Relaxed point defects in Sr2Ga2Se5 (Pbca)

Each is one defect in a periodic cell, named by the atoms that it adds and removes. Nearby atoms may have rearranged, and its site needn't be the most stable one. Unless it was free, the lattice is the bulk crystal's, which may come from another functional.

Se in place of one Ga atom (Ga15Se41Sr16, charge +3), loosely relaxed in r2SCAN+rVV10:
72
Lattice="-11.6229 0 0 0 0 -12.5294 0 -13.0296 0" pbc="T T T"
Se -3.07 -10.303 -12.305
Se -2.723 -3.792 -12.341
Sr -5.764 -4 -12.247
Ga -3.222 -12.648 -12.067
Sr -0.008 -10.468 -12.144
Ga -2.621 -6.145 -12.064
Se -0.777 -7.363 -11.095
Se -5.049 -0.871 -11.086
Se -4.735 -6.81 -11.004
Se -1.082 -0.313 -11.05
Se -8.875 -12.558 -10.808
Se -8.614 -5.902 -10.793
Ga -6.592 -12.325 -10.143
Ga -10.905 -5.827 -9.993
Se -5.933 -10.138 -9.691
Se -11.571 -3.547 -9.734
Sr -8.629 -2.641 -9.599
Sr -8.728 -8.85 -9.472
Sr -2.893 -8.996 -9.322
Sr -2.889 -2.486 -9.346
Se -5.734 -3.59 -9.015
Se -11.571 -10.235 -8.881
Ga -0.782 -12.429 -8.832
Ga -5.028 -5.825 -8.793
Se -3.061 -12.527 -8.061
Se -2.742 -5.973 -8.036
Se -10.794 -1.131 -7.867
Se -10.54 -6.818 -7.792
Se -7.054 -0.334 -7.757
Se -6.553 -7.358 -7.739
Se -9.168 -12.632 -6.857
Ga -8.387 -6.137 -6.841
Sr -0.005 -4.055 -6.558
Sr -5.794 -10.438 -6.534
Se -8.549 -3.865 -6.287
Se -3.104 -9.235 -6.099
Se -2.71 -2.743 -6.096
Se -8.748 -9.6 -5.972
Sr -0.125 -9.028 -5.88
Sr -5.74 -2.65 -5.916
Ga -2.651 -0.396 -5.855
Ga -3.171 -6.88 -5.844
Se -0.778 -12.146 -5.022
Se -4.994 -5.671 -4.859
Se -4.736 -12.753 -4.775
Se -8.697 -7.511 -4.742
Se -1.089 -6.221 -4.718
Se -8.688 -0.309 -4.642
Ga -6.342 -7.276 -3.735
Ga -11.039 -0.578 -3.735
Se -11.516 -2.851 -3.537
Se -5.82 -9.513 -3.412
Sr -2.906 -10.611 -3.059
Sr -2.859 -4.064 -3.054
Sr -8.669 -3.939 -3.108
Sr -8.771 -10.476 -2.952
Se -5.733 -2.897 -2.783
Se -0.09 -9.434 -2.722
Ga -0.777 -7.203 -2.494
Ga -5.061 -0.666 -2.53
Se -3.054 -7.052 -1.728
Se -6.992 -6.194 -1.659
Se -2.788 -0.532 -1.743
Se -10.536 -12.719 -1.538
Se -6.641 -12.207 -1.461
Se -10.817 -5.654 -1.526
Ga -9.051 -6.863 -0.461
Ga -8.42 -0.424 -0.472
Sr -11.619 -2.565 -0.362
Sr -5.793 -9.056 -0.293
Se -8.55 -2.764 -0.204
Se -8.872 -9.195 -0.076

Se in place of one Ga atom (Ga15Se41Sr16, charge +1), relaxed in r2SCAN+rVV10:
72
Lattice="-11.6229 0 0 0 0 -12.5294 0 -13.0296 0" pbc="T T T"
Se -3.063 -10.328 -12.359
Se -2.725 -3.809 -12.348
Sr -0.008 -10.494 -12.18
Sr -5.783 -3.973 -12.188
Ga -3.162 -12.682 -12.117
Ga -2.622 -6.163 -12.069
Se -4.986 -0.892 -11.162
Se -0.802 -7.419 -11.105
Se -4.725 -6.839 -10.992
Se -1.061 -0.331 -11.043
Se -8.593 -5.976 -10.753
Se -8.807 -12.535 -10.731
Ga -6.479 -12.379 -10.074
Ga -10.902 -5.894 -10.014
Se -5.887 -10.128 -9.776
Se -11.547 -3.649 -9.778
Sr -8.73 -8.943 -9.466
Sr -8.696 -2.509 -9.431
Sr -2.905 -8.999 -9.333
Sr -2.86 -2.477 -9.335
Se -0.03 -10.213 -8.968
Se -5.733 -3.615 -9.021
Ga -0.787 -12.434 -8.795
Ga -5.077 -5.862 -8.777
Se -3.088 -12.496 -8.055
Se -2.779 -5.978 -8.018
Se -10.539 -6.86 -7.781
Se -6.675 -0.314 -7.801
Se -6.602 -7.382 -7.677
Se -11.057 -1.051 -7.649
Se -9.041 -12.527 -6.946
Ga -8.433 -6.154 -6.718
Sr -5.767 -10.439 -6.596
Sr -0.024 -4.031 -6.616
Se -8.57 -3.802 -6.398
Se -8.795 -10.109 -6.309
Se -3.057 -9.218 -6.084
Se -2.741 -2.717 -6.076
Sr -0.04 -9.044 -5.902
Sr -5.773 -2.642 -5.916
Ga -3.171 -6.865 -5.807
Ga -2.69 -0.362 -5.837
Se -0.868 -12.116 -4.9
Se -4.995 -5.64 -4.832
Se -4.778 -12.716 -4.747
Se -1.071 -6.193 -4.714
Se -8.676 -0.31 -4.722
Se -8.809 -7.103 -4.514
Ga -11.002 -0.592 -3.802
Ga -6.502 -7.173 -3.74
Se -5.864 -9.416 -3.487
Se -11.484 -2.865 -3.539
Sr -8.69 -4.153 -3.16
Sr -2.949 -10.567 -3.062
Sr -8.758 -10.42 -3.108
Sr -2.876 -4.023 -3.057
Se -5.782 -2.893 -2.765
Se -0.095 -9.412 -2.742
Ga -0.742 -7.168 -2.489
Ga -5.093 -0.66 -2.525
Se -3.038 -7.042 -1.752
Se -2.789 -0.554 -1.797
Se -10.489 -12.714 -1.579
Se -6.656 -12.174 -1.464
Se -6.881 -6.212 -1.513
Se -10.825 -5.649 -1.402
Ga -8.993 -6.872 -0.429
Ga -8.414 -0.409 -0.429
Sr -5.807 -9.073 -0.323
Sr -11.594 -2.576 -0.349
Se -8.881 -9.225 -0.134
Se -8.549 -2.751 -0.145

Se in place of one Ga atom (Ga15Se41Sr16, charge +2, atomic moments summing to 0.6 μB), loosely relaxed in r2SCAN+rVV10:
72
Lattice="-11.6229 0 0 0 0 -12.5294 0 -13.0296 0" pbc="T T T"
Se -2.734 -3.799 -12.358
Se -3.078 -10.313 -12.332
Sr -0.026 -10.471 -12.157
Sr -5.787 -3.996 -12.22
Ga -3.189 -12.664 -12.09
Ga -2.623 -6.151 -12.096
Se -0.796 -7.395 -11.136
Se -5.006 -0.886 -11.122
Se -4.736 -6.816 -11.036
Se -1.078 -0.313 -11.03
Se -8.6 -5.954 -10.801
Se -8.831 -12.54 -10.734
Ga -6.515 -12.353 -10.098
Ga -10.906 -5.865 -10.046
Se -11.552 -3.617 -9.778
Se -5.91 -10.123 -9.737
Sr -8.739 -8.913 -9.465
Sr -8.686 -2.53 -9.476
Sr -2.913 -8.978 -9.339
Sr -2.873 -2.483 -9.346
Se -5.748 -3.596 -9.025
Se -0.014 -10.197 -8.924
Ga -0.807 -12.406 -8.799
Ga -5.049 -5.831 -8.823
Se -2.76 -5.963 -8.055
Se -3.1 -12.503 -8.043
Se -6.564 -7.363 -7.754
Se -10.549 -6.833 -7.816
Se -6.766 -0.294 -7.766
Se -10.974 -1.035 -7.743
Se -9.012 -12.651 -6.842
Ga -8.41 -6.157 -6.844
Sr -5.782 -10.438 -6.56
Sr -0.012 -4.027 -6.605
Se -8.558 -3.867 -6.299
Se -3.094 -9.22 -6.098
Se -2.722 -2.725 -6.089
Se -8.757 -9.761 -6.03
Sr -0.102 -9.049 -5.902
Ga -3.167 -6.865 -5.854
Sr -5.745 -2.655 -5.916
Ga -2.674 -0.372 -5.834
Se -0.833 -12.125 -4.939
Se -5 -5.67 -4.863
Se -8.713 -7.516 -4.767
Se -4.763 -12.74 -4.742
Se -1.078 -6.204 -4.743
Se -8.644 -0.304 -4.578
Ga -6.398 -7.264 -3.757
Ga -11.012 -0.577 -3.754
Se -11.51 -2.848 -3.538
Se -5.831 -9.495 -3.423
Sr -2.863 -4.051 -3.062
Sr -8.672 -3.942 -3.095
Sr -2.919 -10.591 -3.05
Sr -8.766 -10.488 -2.972
Se -5.742 -2.898 -2.765
Se -0.089 -9.419 -2.733
Ga -0.771 -7.186 -2.516
Ga -5.076 -0.66 -2.51
Se -3.056 -7.047 -1.766
Se -2.783 -0.541 -1.767
Se -6.986 -6.198 -1.648
Se -10.528 -12.727 -1.524
Se -10.812 -5.655 -1.515
Se -6.638 -12.195 -1.415
Ga -9.042 -6.884 -0.463
Ga -8.424 -0.408 -0.417
Sr -5.81 -9.063 -0.303
Sr -11.62 -2.571 -0.342
Se -8.885 -9.221 -0.092
Se -8.558 -2.751 -0.145

Sr in place of one Se atom (Ga16Se39Sr17, charge +2), loosely relaxed in r2SCAN+rVV10:
72
Lattice="-11.6229 0 0 0 0 -12.5294 0 -13.0296 0" pbc="T T T"
Sr -0.144 -10.191 -12.48
Se -3.11 -10.335 -12.401
Se -2.706 -3.799 -12.336
Se -8.498 -2.425 -12.254
Ga -3.206 -12.689 -12.22
Sr -5.761 -3.878 -12.181
Ga -2.651 -6.146 -12.074
Se -0.828 -7.406 -11.109
Se -4.887 -0.914 -11.12
Se -4.733 -6.849 -10.987
Se -1.135 -0.384 -11.01
Se -8.606 -5.98 -10.779
Ga -6.661 -12.371 -10.583
Sr -9.844 -12.876 -10.296
Ga -10.931 -5.914 -10.014
Se -5.999 -10.199 -9.896
Se -11.546 -3.667 -9.731
Sr -2.934 -9.031 -9.402
Sr -8.683 -8.78 -9.425
Sr -2.826 -2.54 -9.307
Se -11.552 -10.312 -9.243
Sr -8.572 -3.211 -9.23
Se -5.625 -3.663 -8.968
Ga -0.962 -12.399 -8.754
Ga -4.987 -5.91 -8.744
Se -7.342 -0.428 -8.3
Se -3.164 -12.469 -7.982
Se -2.698 -6.015 -8.021
Se -10.528 -6.815 -7.758
Se -10.985 -0.888 -7.685
Se -6.557 -7.4 -7.637
Ga -9.099 -12.671 -6.734
Sr -5.832 -10.473 -6.713
Ga -8.408 -6.224 -6.62
Se -8.891 -10.32 -6.5
Sr -0.003 -3.951 -6.529
Se -8.536 -3.864 -6.256
Se -3.06 -9.228 -6.162
Se -2.735 -2.697 -6.054
Sr -0.012 -9.062 -5.966
Sr -5.822 -2.473 -5.977
Ga -3.165 -6.872 -5.808
Ga -2.588 -0.354 -5.781
Se -4.969 -5.579 -4.868
Se -4.752 -12.712 -4.847
Se -0.756 -12.141 -4.807
Se -1.06 -6.165 -4.728
Se -8.584 -0.473 -4.531
Se -8.817 -7.097 -4.43
Ga -6.475 -7.105 -3.765
Se -5.845 -9.347 -3.58
Ga -10.828 -0.576 -3.601
Se -11.492 -2.822 -3.411
Sr -8.697 -10.478 -3.234
Sr -2.967 -10.532 -3.147
Sr -8.678 -4.071 -3.128
Sr -2.883 -4.005 -3.047
Se -0.075 -9.361 -2.871
Se -5.777 -2.855 -2.738
Ga -5.004 -0.649 -2.613
Ga -0.718 -7.118 -2.522
Se -2.704 -0.546 -1.868
Se -3.01 -7.038 -1.758
Se -6.414 -12.033 -1.599
Se -6.859 -6.156 -1.504
Se -10.785 -5.65 -1.37
Se -10.241 -12.611 -1.262
Ga -8.949 -6.905 -0.471
Sr -5.785 -9.015 -0.406
Sr -11.547 -2.622 -0.308
Ga -7.947 -0.127 -0.195
Se -8.851 -9.261 -0.134

Sr in place of one Se atom (Ga16Se39Sr17, charge +4), relaxed in r2SCAN+rVV10:
72
Lattice="-11.6229 0 0 0 0 -12.5294 0 -13.0296 0" pbc="T T T"
Se -3.153 -10.364 -12.372
Sr -0.181 -10.204 -12.398
Se -2.775 -3.819 -12.371
Ga -3.042 -12.712 -12.245
Ga -2.692 -6.17 -12.1
Sr -5.845 -3.955 -12.149
Se -8.542 -2.19 -12.141
Se -4.788 -0.935 -11.197
Se -0.872 -7.398 -11.102
Se -0.907 -0.29 -11.146
Se -4.766 -6.865 -10.964
Se -8.651 -5.914 -10.787
Sr -8.983 -12.409 -10.349
Ga -10.985 -5.9 -10.009
Se -11.583 -3.655 -9.751
Se -6.052 -10.342 -9.725
Ga -5.293 -12.536 -9.406
Sr -8.698 -8.641 -9.355
Sr -2.82 -2.626 -9.385
Sr -2.94 -8.976 -9.339
Se -11.493 -10.233 -9.212
Sr -8.642 -3.15 -9.199
Se -5.673 -3.634 -8.989
Ga -0.757 -12.392 -8.935
Ga -5.006 -5.862 -8.755
Se -3.075 -12.328 -8.07
Se -7.106 -0.551 -8.119
Se -2.728 -5.962 -8.008
Se -10.661 -0.826 -7.985
Se -10.578 -6.786 -7.751
Se -6.57 -7.333 -7.631
Ga -8.995 -12.62 -6.709
Ga -8.449 -6.208 -6.626
Sr -0.068 -3.946 -6.552
Se -8.885 -10.293 -6.483
Sr -5.862 -10.205 -6.485
Se -8.606 -3.866 -6.265
Se -3.06 -9.172 -6.111
Se -2.814 -2.677 -6.138
Sr -0.028 -9.033 -5.957
Sr -5.878 -2.561 -5.909
Ga -3.184 -6.817 -5.788
Ga -2.743 -0.369 -5.798
Se -0.832 -12.17 -5.044
Se -4.876 -12.696 -4.858
Se -5.023 -5.578 -4.824
Se -1.091 -6.15 -4.704
Se -8.828 -7.164 -4.458
Se -8.663 -0.531 -4.534
Ga -11 -0.654 -3.848
Ga -6.499 -7.126 -3.722
Se -5.864 -9.367 -3.453
Se -11.566 -2.896 -3.464
Sr -2.953 -10.527 -3.158
Sr -8.746 -10.445 -3.239
Sr -8.781 -4.243 -3.216
Sr -2.965 -4.005 -3.034
Se -0.086 -9.399 -2.843
Se -5.947 -2.799 -2.653
Ga -5.085 -0.608 -2.591
Ga -0.777 -7.162 -2.526
Se -2.768 -0.55 -1.941
Se -3.066 -7.08 -1.769
Se -10.524 -12.676 -1.599
Se -6.938 -6.201 -1.477
Se -6.565 -12.085 -1.417
Se -10.824 -5.722 -1.363
Ga -8.346 -0.517 -1.209
Ga -9.008 -6.964 -0.415
Sr -5.806 -9.02 -0.34
Sr -11.574 -2.712 -0.301
Se -8.856 -9.349 -0.002

Sr in place of one Se atom (Ga16Se39Sr17, charge -2), loosely relaxed in r2SCAN+rVV10:
72
Lattice="-11.6229 0 0 0 0 -12.5294 0 -13.0296 0" pbc="T T T"
Se -3.127 -10.348 -12.407
Se -2.664 -3.809 -12.384
Sr -0.112 -10.272 -12.338
Sr -5.726 -3.919 -12.318
Ga -8.697 -0.322 -12.328
Ga -2.973 -12.723 -12.197
Ga -2.601 -6.161 -12.172
Se -8.788 -10.064 -12.005
Se -4.639 -1.015 -11.199
Se -0.836 -7.415 -11.123
Se -4.71 -6.829 -11.067
Se -8.633 -6.046 -11.024
Se -0.868 -0.233 -11
Ga -6.512 -12.43 -10.834
Ga -10.831 -5.907 -10.138
Se -11.511 -3.673 -9.799
Se -5.852 -10.169 -9.711
Sr -9.23 -11.978 -9.621
Sr -8.578 -2.869 -9.556
Sr -3.002 -8.998 -9.387
Sr -8.51 -8.534 -9.413
Sr -2.772 -2.528 -9.372
Se -5.646 -3.624 -9.07
Se -0.122 -10.144 -9.014
Ga -5.02 -5.869 -8.851
Ga -0.881 -12.375 -8.707
Se -3.16 -12.536 -8.061
Se -2.732 -5.982 -8.087
Se -7.098 -0.443 -7.931
Se -10.506 -6.781 -7.809
Se -10.812 -0.878 -7.766
Se -6.493 -7.312 -7.575
Sr -5.858 -10.548 -6.681
Ga -8.398 -6.124 -6.663
Sr -11.586 -3.915 -6.613
Ga -8.936 -12.822 -6.523
Se -8.912 -10.409 -6.526
Se -8.535 -3.774 -6.421
Se -3.089 -9.206 -6.127
Se -2.742 -2.683 -6.12
Sr -5.814 -2.481 -5.972
Sr -11.601 -9.031 -5.945
Ga -3.187 -6.844 -5.874
Ga -2.71 -0.325 -5.813
Se -0.847 -12.078 -5.003
Se -4.95 -5.593 -4.859
Se -1.068 -6.17 -4.843
Se -4.807 -12.692 -4.739
Se -8.783 -7.046 -4.493
Se -8.636 -0.484 -4.304
Ga -6.45 -7.122 -3.692
Ga -11.026 -0.525 -3.703
Se -11.537 -2.816 -3.607
Se -5.934 -9.423 -3.495
Sr -2.969 -10.504 -3.118
Sr -8.675 -4.053 -3.077
Sr -2.805 -4.015 -3.09
Sr -8.777 -10.573 -2.846
Se -0.077 -9.307 -2.806
Se -5.677 -2.861 -2.82
Ga -0.735 -7.025 -2.57
Ga -5.108 -0.602 -2.414
Se -2.718 -0.499 -1.929
Se -3.039 -7.053 -1.84
Se -10.733 -12.685 -1.506
Se -6.762 -6.186 -1.529
Se -10.998 -5.466 -1.446
Se -6.634 -12.215 -1.219
Ga -9.18 -7.335 -0.939
Sr -11.524 -2.536 -0.402
Sr -5.951 -9.127 -0.266
Se -8.495 -2.787 -0.205

Sr in place of one Se atom (Ga16Se39Sr17, charge -4), loosely relaxed in r2SCAN+rVV10:
72
Lattice="-11.6229 0 0 0 0 -12.5294 0 -13.0296 0" pbc="T T T"
Se -3.108 -10.349 -12.46
Sr -0.09 -10.21 -12.364
Se -2.738 -3.68 -12.415
Sr -5.772 -3.9 -12.265
Ga -8.707 -0.235 -12.348
Ga -2.636 -6.027 -12.196
Ga -2.939 -12.732 -12.147
Se -8.751 -10.04 -12.09
Se -0.923 -7.326 -11.184
Se -4.741 -0.936 -11.218
Se -4.726 -6.8 -11.075
Se -8.677 -6.054 -10.973
Se -0.939 -0.177 -10.861
Ga -6.646 -12.346 -10.731
Ga -10.887 -5.93 -10.098
Se -5.827 -10.107 -9.771
Se -11.591 -3.699 -9.803
Sr -9.596 -12.126 -9.611
Sr -2.924 -9.031 -9.437
Sr -8.587 -8.612 -9.419
Sr -8.607 -2.993 -9.407
Sr -2.778 -2.298 -9.352
Se -11.526 -9.719 -9.308
Se -5.616 -3.649 -9.031
Ga -5.015 -5.908 -8.837
Ga -0.83 -12.082 -8.151
Se -2.736 -6.041 -8.069
Se -3.462 -12.472 -8.028
Se -7.047 -0.474 -7.978
Se -10.466 -6.705 -7.735
Se -10.595 -1.243 -7.678
Se -6.496 -7.385 -7.588
Sr -5.839 -10.682 -6.781
Ga -8.332 -6.183 -6.59
Sr -11.551 -3.915 -6.582
Ga -8.897 -13.025 -6.536
Se -8.935 -10.566 -6.548
Se -8.451 -3.856 -6.261
Se -3.095 -9.249 -6.128
Sr -11.597 -9.092 -6.089
Se -2.74 -2.67 -6.116
Sr -5.789 -2.463 -5.957
Ga -3.207 -6.889 -5.867
Ga -2.823 -0.289 -5.881
Se -0.89 -12.115 -5.021
Se -1.095 -6.179 -4.855
Se -4.964 -5.614 -4.852
Se -4.868 -12.704 -4.669
Se -8.786 -7.141 -4.445
Se -8.593 -0.534 -4.259
Ga -11.013 -0.531 -3.742
Ga -6.45 -7.134 -3.649
Se -11.533 -2.81 -3.574
Se -5.906 -9.428 -3.492
Sr -2.957 -10.543 -3.135
Sr -2.799 -3.984 -3.09
Sr -8.698 -4.052 -2.997
Sr -8.773 -10.582 -2.946
Se -0.099 -9.276 -2.86
Se -5.697 -2.895 -2.78
Ga -0.771 -6.999 -2.579
Ga -5.14 -0.626 -2.363
Se -2.745 -0.504 -1.912
Se -3.077 -6.996 -1.849
Se -10.743 -12.634 -1.563
Se -6.809 -6.212 -1.483
Se -11.086 -5.402 -1.439
Se -6.668 -12.196 -1.23
Ga -9.269 -7.328 -0.854
Sr -5.918 -9.127 -0.276
Sr -11.572 -2.404 -0.333
Se -8.534 -2.757 -0.111

Sr in place of one Se atom (Ga16Se39Sr17, charge +1, atomic moments summing to 0.6 μB), loosely relaxed in r2SCAN+rVV10:
72
Lattice="-11.6229 0 0 0 0 -12.5294 0 -13.0296 0" pbc="T T T"
Sr -0.105 -10.257 -12.47
Se -3.078 -10.356 -12.41
Se -2.678 -3.797 -12.357
Ga -3.114 -12.719 -12.233
Sr -5.761 -3.832 -12.198
Se -8.476 -2.333 -12.204
Ga -2.633 -6.144 -12.093
Se -4.81 -0.929 -11.155
Se -0.823 -7.426 -11.125
Se -4.726 -6.838 -11.014
Se -1.037 -0.373 -11.011
Se -8.613 -5.987 -10.772
Ga -6.592 -12.395 -10.516
Sr -9.713 -12.802 -10.165
Ga -10.94 -5.932 -10.009
Se -5.94 -10.181 -9.843
Se -11.554 -3.691 -9.727
Sr -2.943 -9.047 -9.409
Sr -8.659 -8.784 -9.417
Sr -2.817 -2.527 -9.342
Se -11.563 -10.301 -9.205
Sr -8.582 -3.196 -9.245
Se -5.625 -3.665 -8.983
Ga -4.994 -5.912 -8.771
Ga -0.939 -12.415 -8.738
Se -7.292 -0.464 -8.183
Se -3.184 -12.464 -8.07
Se -2.709 -6.021 -8.038
Se -10.534 -6.84 -7.758
Se -10.972 -0.921 -7.673
Se -6.563 -7.387 -7.634
Ga -9.078 -12.743 -6.655
Sr -5.854 -10.466 -6.7
Ga -8.421 -6.222 -6.62
Se -8.907 -10.373 -6.474
Sr -0.027 -3.94 -6.521
Se -8.555 -3.867 -6.269
Se -3.082 -9.228 -6.162
Se -2.771 -2.68 -6.096
Sr -0.027 -9.094 -5.969
Sr -5.85 -2.454 -5.979
Ga -3.186 -6.873 -5.827
Ga -2.662 -0.326 -5.849
Se -0.836 -12.115 -4.93
Se -4.973 -5.569 -4.872
Se -4.793 -12.702 -4.844
Se -1.073 -6.188 -4.746
Se -8.632 -0.548 -4.47
Se -8.82 -7.087 -4.431
Ga -6.483 -7.092 -3.762
Se -5.859 -9.335 -3.572
Ga -10.964 -0.542 -3.592
Se -11.536 -2.852 -3.451
Sr -8.696 -10.567 -3.209
Sr -2.967 -10.548 -3.165
Sr -8.692 -4.021 -3.137
Sr -2.873 -3.99 -3.065
Se -0.071 -9.368 -2.863
Se -5.767 -2.849 -2.74
Ga -5.006 -0.637 -2.588
Ga -0.715 -7.121 -2.531
Se -2.677 -0.546 -1.914
Se -3.01 -7.037 -1.773
Se -6.396 -12.026 -1.553
Se -6.858 -6.14 -1.506
Se -10.325 -12.638 -1.361
Se -10.779 -5.65 -1.38
Ga -8.944 -6.907 -0.473
Sr -5.771 -9.042 -0.4
Sr -11.491 -2.594 -0.325
Ga -8.053 -12.972 -0.113
Se -8.835 -9.264 -0.118

Sr in place of one Se atom (Ga16Se39Sr17, charge +3, atomic moments summing to 0.6 μB), loosely relaxed in r2SCAN+rVV10:
72
Lattice="-11.6229 0 0 0 0 -12.5294 0 -13.0296 0" pbc="T T T"
Se -8.832 -9.357 -12.526
Se -3.14 -10.317 -12.376
Se -2.761 -3.79 -12.363
Sr -0.131 -10.35 -12.311
Ga -3.099 -12.663 -12.203
Se -8.483 -2.305 -12.214
Ga -2.691 -6.141 -12.079
Sr -5.843 -3.961 -12.147
Sr -7.765 -12.48 -11.221
Se -0.881 -7.414 -11.125
Se -4.878 -0.845 -11.117
Se -1.044 -0.352 -11.096
Se -4.773 -6.829 -10.948
Se -8.665 -5.995 -10.707
Ga -11.005 -5.935 -9.985
Se -5.924 -10.299 -9.695
Se -11.611 -3.688 -9.741
Sr -2.829 -2.621 -9.382
Sr -2.949 -8.932 -9.314
Sr -8.773 -8.805 -9.308
Sr -8.701 -3.025 -9.264
Ga -5.153 -12.498 -9.183
Se -0.035 -10.154 -9.112
Ga -0.643 -12.395 -8.955
Se -5.707 -3.622 -8.987
Ga -5.053 -5.852 -8.724
Se -7.126 -0.477 -8.139
Se -3.023 -12.282 -8.001
Se -2.769 -5.95 -7.979
Se -10.759 -0.878 -7.874
Se -10.623 -6.82 -7.727
Se -6.62 -7.349 -7.639
Ga -9.059 -12.599 -6.774
Ga -8.494 -6.205 -6.643
Sr -0.077 -3.931 -6.536
Se -8.935 -10.28 -6.426
Sr -5.912 -10.187 -6.444
Se -8.624 -3.862 -6.311
Se -3.111 -9.149 -6.066
Se -2.844 -2.673 -6.13
Sr -0.076 -9.043 -5.907
Sr -5.92 -2.523 -5.935
Ga -3.214 -6.799 -5.753
Ga -2.744 -0.367 -5.769
Se -0.875 -12.146 -4.971
Se -4.88 -12.681 -4.853
Se -5.06 -5.562 -4.819
Se -1.106 -6.148 -4.682
Se -8.697 -0.554 -4.571
Se -8.861 -7.124 -4.454
Ga -11.033 -0.609 -3.756
Ga -6.544 -7.111 -3.726
Se -11.601 -2.877 -3.455
Se -5.916 -9.357 -3.443
Sr -8.803 -10.487 -3.19
Sr -8.783 -4.162 -3.213
Sr -2.974 -10.518 -3.118
Sr -2.949 -4.002 -3.03
Se -0.112 -9.392 -2.766
Se -5.885 -2.817 -2.695
Ga -5.067 -0.604 -2.601
Ga -0.782 -7.149 -2.486
Se -2.786 -0.529 -1.883
Se -3.087 -7.039 -1.755
Ga -8.338 -0.965 -1.787
Se -10.507 -12.707 -1.544
Se -6.651 -12.171 -1.498
Se -6.96 -6.175 -1.475
Se -10.813 -5.704 -1.351
Sr -5.774 -8.938 -0.388
Ga -9.007 -6.945 -0.369
Sr -11.512 -2.65 -0.284

Sr in place of one Se atom (Ga16Se39Sr17, charge -1, atomic moments summing to 0.6 μB), loosely relaxed in r2SCAN+rVV10:
72
Lattice="-11.6229 0 0 0 0 -12.5294 0 -13.0296 0" pbc="T T T"
Ga -8.493 -0.185 -12.495
Se -3.167 -10.345 -12.392
Se -2.697 -3.822 -12.362
Sr -0.151 -10.265 -12.345
Sr -5.757 -3.933 -12.277
Ga -2.98 -12.712 -12.193
Ga -2.627 -6.177 -12.153
Se -8.832 -10.056 -12.075
Se -4.657 -1.027 -11.205
Se -0.851 -7.416 -11.106
Se -4.738 -6.865 -11.051
Se -8.647 -5.992 -11.042
Se -0.881 -0.245 -11
Ga -6.493 -12.504 -10.873
Ga -10.851 -5.893 -10.139
Se -5.968 -10.295 -9.795
Se -11.531 -3.669 -9.777
Sr -9.213 -11.939 -9.611
Sr -8.546 -8.501 -9.468
Sr -8.588 -2.94 -9.454
Sr -3.032 -9.023 -9.391
Sr -2.781 -2.548 -9.338
Se -0.128 -10.144 -9.035
Se -5.644 -3.646 -9.045
Ga -5.014 -5.89 -8.833
Ga -0.875 -12.374 -8.717
Se -2.727 -5.997 -8.083
Se -3.145 -12.535 -8.049
Se -7.095 -0.466 -7.955
Se -10.511 -6.784 -7.811
Se -10.798 -0.872 -7.783
Se -6.498 -7.358 -7.596
Sr -5.865 -10.561 -6.686
Ga -8.403 -6.16 -6.658
Se -8.914 -10.409 -6.575
Sr -11.58 -3.92 -6.586
Ga -8.934 -12.822 -6.538
Se -8.523 -3.808 -6.366
Se -3.099 -9.214 -6.142
Se -2.729 -2.683 -6.099
Sr -11.612 -9.037 -5.956
Sr -5.803 -2.494 -5.955
Ga -3.188 -6.851 -5.871
Ga -2.672 -0.327 -5.804
Se -0.817 -12.083 -4.962
Se -4.957 -5.588 -4.877
Se -1.072 -6.177 -4.833
Se -4.783 -12.693 -4.749
Se -8.795 -7.066 -4.483
Se -8.603 -0.464 -4.315
Ga -6.454 -7.107 -3.705
Ga -10.976 -0.534 -3.679
Se -11.525 -2.811 -3.571
Se -5.931 -9.404 -3.514
Sr -2.975 -10.488 -3.126
Sr -8.687 -4.056 -3.052
Sr -2.817 -4.033 -3.077
Sr -8.783 -10.51 -2.902
Se -0.085 -9.306 -2.802
Se -5.691 -2.858 -2.779
Ga -0.748 -7.027 -2.562
Ga -5.055 -0.617 -2.455
Se -2.682 -0.497 -1.909
Se -3.053 -7.058 -1.827
Se -10.635 -12.682 -1.458
Se -6.77 -6.153 -1.541
Se -11.013 -5.468 -1.426
Se -6.548 -12.154 -1.283
Ga -9.18 -7.312 -0.939
Sr -11.554 -2.551 -0.379
Sr -5.974 -9.082 -0.316
Se -8.508 -2.639 -0.087
